Relaxed structures: P-6m2 WN(10-10) on P42/mnm ZnF2(110)

5 cells of WN(10-10) on 2 of ZnF2(110), with [2-423] along [001]; the film is strained by +2.9% and −1.9% in the plane and −0.1% along its normal. The learned potential PET-MAD placed the film on the substrate, for up to three pairs of terminations. DFT then relaxed up to 6 Å on each side of the interface, with the rest of the substrate held and the rest of the film rigid, and the same atoms of each slab alone.

The interface (48 F, 25 N, 25 W and 24 Zn atoms), relaxed in r2SCAN+rVV10:
122
Lattice="6.264 0 0 0 6.6227 0 0 0 44.8" pbc="T T F"
F 0.002 6.622 6.961
F 3.134 6.622 6.961
Zn 1.568 0.003 8.098
Zn 4.7 0.003 8.098
F 1.57 2.089 8.117
F 4.702 2.089 8.117
F 1.568 4.542 8.129
F 4.7 4.542 8.129
Zn 0.004 3.315 8.332
Zn 3.136 3.315 8.332
F 0 0.009 9.532
F 3.132 0.009 9.532
F 0.001 3.308 10.296
F 3.133 3.308 10.296
Zn 0.001 -0.001 11.529
Zn 3.133 -0.001 11.529
F 1.568 1.308 11.576
F 4.7 1.308 11.576
Zn 1.567 3.31 11.61
Zn 4.699 3.31 11.61
F 1.568 5.313 11.573
F 4.7 5.313 11.573
F 0 3.311 12.876
F 3.132 3.311 12.876
F 0 0 13.575
F 3.132 0 13.575
Zn 1.566 0 14.881
Zn 4.698 0 14.881
F 1.566 2.005 14.881
F 4.698 2.005 14.881
Zn 0 3.311 14.881
Zn 3.132 3.311 14.881
F 1.566 4.617 14.881
F 4.698 4.617 14.881
F 0 0 16.187
F 3.132 0 16.187
F 0 3.311 16.887
F 3.132 3.311 16.887
Zn 0 0 18.192
Zn 3.132 0 18.192
F 1.566 1.306 18.192
F 4.698 1.306 18.192
Zn 1.566 3.311 18.192
Zn 4.698 3.311 18.192
F 1.566 5.317 18.192
F 4.698 5.317 18.192
F 0 3.311 19.498
F 3.132 3.311 19.498
F 0 0 20.198
F 3.132 0 20.198
F 1.593 1.999 21.422
F 1.538 4.625 21.422
Zn 1.566 0 21.512
Zn 0.027 3.278 21.464
Zn 3.105 3.345 21.464
Zn 4.698 0.001 21.58
F 4.671 2.02 21.591
F 4.725 4.604 21.592
F 0.044 0.135 22.835
F 3.088 6.49 22.835
F 0.158 3.257 23.454
F 2.974 3.367 23.454
Zn 4.698 3.313 24.35
F 4.529 1.248 24.58
F 4.867 5.378 24.578
Zn 6.258 0.222 24.91
F 1.73 1.301 24.869
F 1.4 5.326 24.868
Zn 3.137 6.405 24.911
Zn 1.566 3.313 25.015
F 5.97 2.768 25.829
F 3.426 3.857 25.829
N 0.29 0.573 27.197
N 2.841 6.053 27.196
N 4.04 1.904 27.342
N 1.565 3.313 27.264
N 5.355 4.723 27.342
W 5.925 2.648 27.897
W 3.47 3.977 27.897
W 4.697 0.002 28.034
W 2.195 1.332 28.004
W 0.936 5.293 28.004
N 1.565 0.001 29.63
N 5.371 1.395 29.604
N 2.838 2.737 29.595
N 0.293 3.891 29.595
N 4.023 5.231 29.604
W 3.452 0.677 30.367
W 0.973 1.981 30.384
W 4.698 3.314 30.389
W 2.158 4.646 30.385
W 5.943 5.952 30.368
N 0.313 0.661 32.033
N 4.071 1.986 32.033
N 1.565 3.31 32.033
N 5.324 4.635 32.033
N 2.818 5.959 32.033
W 2.192 1.323 32.859
W 5.95 2.648 32.859
W 3.444 3.972 32.859
W 0.939 5.297 32.859
W 4.697 6.622 32.859
N 1.566 0.006 34.479
N 5.325 1.331 34.479
N 2.819 2.655 34.479
N 0.313 3.98 34.479
N 4.072 5.304 34.479
W 3.443 0.672 35.327
W 0.938 1.996 35.327
W 4.696 3.321 35.327
W 2.191 4.645 35.327
W 5.949 5.97 35.327
N 0.315 0.672 36.974
N 4.073 1.997 36.974
N 1.567 3.321 36.974
N 5.326 4.646 36.974
N 2.82 5.971 36.974
W 4.699 0.008 37.681
W 2.194 1.333 37.681
W 5.952 2.657 37.681
W 3.447 3.982 37.681
W 0.941 5.306 37.681

The strained slab of P-6m2 WN(10-10) alone (25 N and 25 W atoms), relaxed in r2SCAN+rVV10:
50
Lattice="6.264 0 0 0 6.6227 0 0 0 24" pbc="T T F"
N 0.302 0.671 6.771
N 4.06 1.996 6.771
N 1.554 3.32 6.772
N 5.313 4.645 6.772
N 2.807 5.969 6.772
W 4.686 0.009 7.484
W 2.18 1.333 7.483
W 5.938 2.658 7.484
W 3.433 3.982 7.484
W 0.927 5.307 7.484
N 1.555 0.011 9.132
N 5.313 1.335 9.132
N 2.807 2.659 9.132
N 0.302 3.984 9.132
N 4.06 5.308 9.132
W 3.434 0.672 9.9
W 0.928 1.997 9.9
W 4.687 3.322 9.9
W 2.181 4.646 9.9
W 5.94 5.971 9.9
N 0.301 0.668 11.554
N 4.06 1.993 11.554
N 1.554 3.317 11.554
N 5.313 4.642 11.554
N 2.807 5.966 11.554
W 4.686 0.006 12.379
W 2.18 1.331 12.379
W 5.939 2.655 12.379
W 3.433 3.98 12.379
W 0.928 5.304 12.379
N 1.555 0.013 14
N 5.313 1.338 14
N 2.808 2.662 14
N 0.302 3.987 14
N 4.061 5.311 14
W 3.432 0.679 14.848
W 0.927 2.003 14.848
W 4.685 3.328 14.848
W 2.179 4.653 14.848
W 5.938 5.977 14.848
N 0.303 0.679 16.495
N 4.062 2.004 16.495
N 1.556 3.329 16.495
N 5.315 4.653 16.495
N 2.809 5.978 16.495
W 4.688 0.015 17.202
W 2.183 1.34 17.202
W 5.941 2.664 17.202
W 3.435 3.989 17.202
W 0.93 5.313 17.202
